Relaxed surfaces of Zn2TiON2 (P63mc)

Miller indices refer to the conventional cell with roughly a = 9.8 Å, c = 5.2 Å. A slab's termination, or an adsorbate's site, needn't be the most stable one. Unless it was free, the lattice is the bulk crystal's, which may come from another functional.

A (10-10) slab (24 N, 12 O, 12 Ti and 24 Zn atoms), relaxed in r2SCAN:
72
Lattice="5.1834 0 0 0 9.7653 0 0 0 29.8965" pbc="T T F"
O 2.035 1.622 7.429
Ti 0.007 4.883 7.45
O 2.035 8.143 7.429
N 1.752 4.883 7.482
Zn 0.211 1.647 7.782
Zn 0.211 8.118 7.782
Zn 2.618 0 8.277
Zn 2.571 3.272 8.286
Zn 2.571 6.493 8.286
O 4.607 0 8.35
N 4.593 3.32 8.391
N 4.593 6.446 8.391
N 2.007 0 10.294
Zn 5.158 0 10.321
N 1.851 3.181 10.299
Ti 5.13 3.275 10.269
Ti 5.13 6.49 10.269
N 1.851 6.585 10.299
N 4.458 1.706 11.149
N 4.575 4.883 11.15
N 4.458 8.06 11.149
Ti 2.529 1.62 11.181
Zn 2.538 4.883 11.175
Ti 2.529 8.145 11.181
N 2 1.573 13.034
N 2 8.193 13.034
Zn 5.15 1.626 13.076
O 1.99 4.883 13.09
Zn 5.182 4.883 13.076
Zn 5.15 8.139 13.076
Ti 2.533 0 14
Zn 2.588 3.242 13.995
O 4.582 3.27 14.025
Zn 2.588 6.523 13.995
O 4.582 6.495 14.025
N 4.453 0 14.089
N 1.862 0 15.807
Ti 5.125 0 15.896
Zn 5.18 3.242 15.902
O 1.991 3.27 15.872
O 1.991 6.495 15.872
Zn 5.18 6.523 15.902
Zn 2.558 1.626 16.821
Zn 2.59 4.883 16.821
O 4.582 4.883 16.806
Zn 2.558 8.139 16.821
N 4.591 1.573 16.863
N 4.591 8.193 16.863
Ti 5.121 1.62 18.716
N 1.867 1.706 18.748
N 1.984 4.883 18.747
Zn 5.13 4.883 18.721
N 1.867 8.06 18.748
Ti 5.121 8.145 18.716
Zn 2.566 0 19.576
N 4.598 0 19.602
N 4.443 3.181 19.598
Ti 2.538 3.275 19.627
Ti 2.538 6.49 19.627
N 4.443 6.585 19.598
O 2.015 0 21.546
N 2.001 3.32 21.505
N 2.001 6.446 21.505
Zn 0.027 0 21.619
Zn 5.163 3.272 21.611
Zn 5.163 6.493 21.611
Zn 2.803 1.647 22.114
Zn 2.803 8.118 22.114
Ti 2.599 4.883 22.447
N 4.344 4.883 22.414
O 4.627 1.622 22.467
O 4.627 8.143 22.467

A (11-20) slab (36 N, 18 O, 18 Ti and 36 Zn atoms), relaxed in r2SCAN:
108
Lattice="5.1834 0 0 0 16.914 0 0 0 27.8606" pbc="T T F"
N 1.748 3.782 7.436
Ti 5.153 3.767 7.418
O 4.611 7.452 7.415
O 2.02 9.462 7.415
Ti 2.561 13.147 7.418
N 4.34 13.132 7.436
N 4.582 1.991 7.508
N 1.99 14.923 7.508
Zn 2.645 2.113 7.721
Zn 2.791 7.769 7.705
Zn 0.199 9.145 7.705
Zn 0.053 14.801 7.721
N 1.883 0.849 9.03
Ti 5.144 0.962 8.995
N 4.577 4.636 9.038
Zn 2.545 4.717 9.006
Zn 0.019 6.519 9.042
Zn 2.611 10.395 9.042
Zn 5.137 12.197 9.006
N 1.986 12.278 9.038
Ti 2.552 15.952 8.995
N 4.474 16.065 9.03
O 2.005 6.63 9.05
O 4.597 10.284 9.05
N 4.608 1.899 10.611
O 4.598 7.522 10.65
O 2.006 9.392 10.65
N 2.017 15.015 10.611
Zn 2.573 1.876 10.689
Ti 5.131 3.746 10.658
N 1.869 3.8 10.745
Zn 2.603 7.517 10.728
Zn 0.011 9.397 10.728
N 4.46 13.114 10.745
Ti 2.539 13.168 10.658
Zn 5.164 15.038 10.689
N 4.46 4.646 12.227
N 1.868 12.268 12.227
Zn 0.009 0.949 12.283
O 2.004 0.927 12.321
Ti 2.54 4.69 12.305
Zn 5.149 6.561 12.308
Zn 2.557 10.353 12.308
Ti 5.132 12.224 12.305
Zn 2.6 15.965 12.283
O 4.596 15.987 12.321
N 2 6.543 12.36
N 4.591 10.371 12.36
Zn 2.603 1.886 13.93
O 4.596 1.852 13.93
N 2.006 3.812 13.93
Zn 5.154 3.753 13.93
Ti 2.537 7.512 13.93
N 4.458 7.596 13.93
N 1.866 9.318 13.93
Ti 5.129 9.402 13.93
N 4.598 13.102 13.93
Zn 2.563 13.161 13.93
Zn 0.011 15.028 13.93
O 2.004 15.062 13.93
O 2.004 0.927 15.54
N 2 6.543 15.5
N 4.591 10.371 15.5
O 4.596 15.987 15.54
Zn 0.009 0.949 15.578
N 4.46 4.646 15.633
Ti 2.54 4.69 15.556
Zn 5.149 6.561 15.553
Zn 2.557 10.353 15.553
Ti 5.132 12.224 15.556
N 1.868 12.268 15.633
Zn 2.6 15.965 15.578
N 1.869 3.8 17.116
Zn 2.603 7.517 17.133
Zn 0.011 9.397 17.133
N 4.46 13.114 17.116
Zn 2.573 1.876 17.172
N 4.608 1.899 17.25
Ti 5.131 3.746 17.203
O 4.598 7.522 17.211
O 2.006 9.392 17.211
Ti 2.539 13.168 17.203
N 2.017 15.015 17.25
Zn 5.164 15.038 17.172
N 1.883 0.849 18.831
N 4.577 4.636 18.822
Zn 0.019 6.519 18.819
O 2.005 6.63 18.811
O 4.597 10.284 18.811
Zn 2.611 10.395 18.819
N 1.986 12.278 18.822
N 4.474 16.065 18.831
Ti 5.144 0.962 18.865
Zn 2.545 4.717 18.855
Zn 5.137 12.197 18.855
Ti 2.552 15.952 18.865
Zn 2.645 2.113 20.14
Zn 0.053 14.801 20.14
Zn 2.791 7.769 20.156
Zn 0.199 9.145 20.156
N 4.582 1.991 20.352
N 1.748 3.782 20.424
Ti 5.153 3.767 20.442
O 4.611 7.452 20.446
O 2.02 9.462 20.446
Ti 2.561 13.147 20.442
N 4.34 13.132 20.424
N 1.99 14.923 20.352

A (21-30) slab (48 N, 24 O, 24 Ti and 48 Zn atoms), relaxed in r2SCAN:
144
Lattice="5.1834 0 0 0 25.8366 0 0 0 26.8664" pbc="T T F"
O 2.026 16.569 7.361
N 1.96 7.919 7.511
N 2.047 25.046 7.461
Zn 0.197 16.306 7.655
Zn 0.161 25.013 7.749
N 4.32 6.147 7.78
Ti 2.541 6.15 7.759
Zn 0.028 7.835 7.751
Ti 2.554 23.375 7.757
N 4.637 14.548 7.855
N 4.421 23.314 7.886
Zn 2.784 14.964 7.992
O 2.013 19.692 8.416
O 2.039 2.486 8.468
N 1.763 10.989 8.498
Ti 5.128 11.117 8.459
Zn 2.614 0.647 8.665
N 4.44 9.374 8.732
O 4.612 17.778 8.718
Zn 2.614 17.877 8.671
O 4.599 0.613 8.809
Zn 0.219 2.34 8.833
Ti 2.486 9.231 8.764
Zn 0.178 19.538 8.762
N 1.853 22.75 9.443
Zn 5.131 5.519 9.495
N 1.982 5.58 9.502
Ti 5.146 14.072 9.545
Ti 5.121 22.702 9.539
N 1.896 14.176 9.62
N 4.572 12.209 9.844
Zn 2.572 20.886 9.846
Zn 2.611 3.699 9.862
O 4.593 3.666 9.932
Zn 2.536 12.272 9.86
N 4.59 20.888 9.946
O 1.995 0.033 10.541
N 1.995 8.585 10.521
Zn 5.145 8.625 10.602
N 2.014 17.201 10.599
Zn 5.154 17.177 10.605
Zn 0.01 25.782 10.64
Ti 2.529 6.774 10.914
N 4.459 15.308 10.906
Zn 2.546 23.999 10.919
N 4.448 6.755 11.009
Ti 2.55 15.38 10.966
N 4.587 23.904 10.966
O 1.998 3.076 11.649
Zn 0.01 3.096 11.745
Zn 0.005 11.673 11.684
O 1.99 11.678 11.682
N 1.859 20.207 11.68
Ti 5.128 20.286 11.702
Zn 2.584 1.224 11.983
O 4.586 1.238 11.983
Zn 2.582 9.828 11.984
O 4.576 9.843 12.031
Ti 2.533 18.427 11.978
N 4.46 18.507 11.989
N 1.861 6.194 12.622
Ti 5.123 6.163 12.714
N 1.999 14.82 12.729
Zn 5.15 14.763 12.735
Ti 5.124 23.363 12.73
N 1.862 23.431 12.777
N 4.585 21.542 13.048
Zn 2.556 4.332 13.081
Zn 2.591 12.933 13.068
O 4.583 12.891 13.094
Zn 2.547 21.532 13.065
N 4.588 4.367 13.152
N 1.996 17.778 13.714
N 1.993 0.603 13.819
Zn 5.139 0.614 13.801
Zn 5.182 9.212 13.799
O 1.991 9.255 13.773
Zn 5.148 17.813 13.786
N 4.591 7.326 14.138
Zn 2.558 7.383 14.131
Ti 2.532 24.619 14.136
N 4.453 24.551 14.09
Ti 2.532 15.982 14.152
N 4.453 15.952 14.245
O 1.984 12.303 14.835
N 1.869 3.638 14.877
Ti 5.125 3.718 14.888
Zn 5.174 12.317 14.882
O 1.994 20.908 14.883
Zn 5.176 20.922 14.884
Zn 2.602 19.049 15.122
Ti 2.536 1.859 15.165
N 4.451 1.939 15.187
Zn 2.596 10.472 15.182
O 4.582 10.468 15.184
O 4.59 19.07 15.217
Ti 5.141 6.766 15.9
N 1.856 15.391 15.857
Zn 5.137 23.984 15.948
N 1.995 24.078 15.901
N 1.867 6.838 15.96
Ti 5.121 15.372 15.952
Zn 2.602 22.2 16.227
N 4.606 4.944 16.267
Zn 2.562 4.968 16.262
Zn 2.553 13.521 16.265
N 4.587 13.56 16.346
O 4.587 22.113 16.325
N 1.998 1.257 16.92
O 2.001 18.48 16.934
Zn 5.164 1.26 17.021
N 1.98 9.937 17.023
Zn 5.128 9.874 17.006
Zn 0.019 18.446 17.004
N 4.487 7.97 17.246
Ti 2.554 8.073 17.322
Ti 2.529 25.28 17.328
Zn 2.539 16.626 17.371
N 4.574 16.566 17.365
N 4.444 25.232 17.423
Zn 2.811 19.806 18.033
Zn 2.77 2.608 18.104
O 2.02 4.367 18.148
N 1.849 12.772 18.134
Ti 5.077 12.915 18.103
O 2.007 21.533 18.057
Zn 0.022 4.269 18.196
Zn 0.023 21.499 18.201
Ti 2.536 11.029 18.407
N 4.355 11.157 18.368
O 4.63 19.66 18.398
O 4.604 2.454 18.45
Zn 0.193 7.182 18.874
N 2.045 7.598 19.012
N 1.829 24.668 18.98
Zn 2.62 14.311 19.116
N 1.729 15.998 19.087
Ti 5.133 15.995 19.108
Zn 2.752 22.969 19.118
Ti 5.145 24.607 19.11
Zn 2.789 5.84 19.212
N 4.552 14.226 19.356
N 4.639 22.936 19.405
O 4.617 5.577 19.505

A (10-11) slab (36 N, 18 O, 18 Ti and 36 Zn atoms), relaxed in r2SCAN with the first 43 atoms held:
108
Lattice="9.7653 0 0 4.8827 9.9191 0 0 0 27.9581" pbc="T T F"
N 9.765 8.371 11.502
Zn 4.883 9.409 11.519
Ti 8.142 9.402 11.497
Ti 11.389 9.402 11.497
N 4.883 2.957 11.62
O 1.61 2.966 11.769
O 8.156 2.966 11.769
Zn 3.258 2.448 12.745
Zn 6.507 2.448 12.745
Zn 9.765 2.458 12.781
N 4.883 5.776 12.932
O 8.156 5.905 13.008
O 11.375 5.905 13.008
Zn 6.507 7.01 12.989
Zn 9.765 7.037 13.015
Zn 13.024 7.01 12.989
N 3.185 0.45 13.156
N 6.58 0.45 13.156
N 9.765 0.505 13.284
Ti 1.623 0.032 14.2
Zn 4.883 0.049 14.216
Ti 8.142 0.032 14.2
Ti 4.883 4.589 14.447
N 3.307 3.487 14.495
N 6.458 3.487 14.495
O 9.765 3.528 14.465
Zn 8.128 4.619 14.497
Zn 11.403 4.619 14.497
N 6.458 8.097 14.709
O 9.765 8.052 14.732
N 13.073 8.097 14.709
Ti 4.883 7.554 15.67
Zn 8.128 7.585 15.718
Zn 11.403 7.585 15.718
N 1.698 1.072 15.815
N 8.068 1.072 15.815
N 4.883 1.161 15.921
Ti 3.259 2.192 15.916
Ti 6.506 2.192 15.916
Zn 9.765 2.198 15.938
N 4.883 5.666 16.039
O 8.156 5.675 16.189
O 11.375 5.675 16.189
O 8.173 0.626 7.686
Zn 11.701 9.498 8.391
Zn 14.394 9.514 8.412
O 8.169 3.464 8.528
N 4.916 3.158 8.649
O 1.622 3.256 8.575
Zn 8.145 9.449 8.707
Zn 3.272 4.068 8.792
Zn 6.496 4.171 8.765
Zn 9.817 4.186 8.824
N 8.033 7.647 8.755
N 11.48 7.731 8.95
N 4.888 7.746 8.965
Zn 8.134 1.778 9.45
Zn 9.748 7.243 9.662
Ti 6.513 7.271 9.764
Ti 13.014 7.255 9.822
N 3.281 0.827 10.04
O 9.805 0.812 10.043
Zn 1.607 1.933 10.001
Ti 4.924 1.909 9.98
N 6.464 0.777 10.081
N 3.288 5.378 10.312
N 6.464 5.428 10.324
O 9.768 5.391 10.362
Ti 4.883 4.818 11.182
Zn 8.119 4.822 11.259
Zn 11.403 4.879 11.283
N 6.598 8.321 11.492
N 12.966 8.323 11.523
Zn 6.507 5.113 16.992
Zn 9.791 4.953 17.071
Zn 3.206 5.136 17.162
Zn 12.978 9.604 17.254
Zn 6.624 9.66 17.252
Zn 9.836 9.702 17.281
N 4.923 8.505 17.55
O 8.239 8.544 17.493
O 11.366 8.516 17.475
N 3.12 3.153 17.568
N 9.84 2.979 17.814
N 6.592 3.204 17.772
Ti 8.201 2.413 18.638
Zn 4.73 2.708 18.594
Ti 1.726 2.517 18.717
Zn 8.23 7.039 18.714
O 9.736 5.899 18.828
N 6.57 6.079 18.856
Ti 4.851 6.979 18.872
O 4.94 0.889 18.98
N 3.091 6.127 18.994
Zn 11.174 7.198 18.99
N 1.816 0.603 19.191
N 8.128 0.564 19.188
Ti 4.971 9.627 19.36
Ti 6.501 4.362 19.572
Zn 8.418 9.669 19.674
Zn 11.301 9.8 19.743
Zn 9.742 4.353 19.993
N 8.044 3.485 20.144
O 9.955 8.449 20.103
N 4.793 3.96 20.202
N 11.496 3.613 20.251
Ti 3.164 4.777 20.31
N 4.935 8.099 20.266
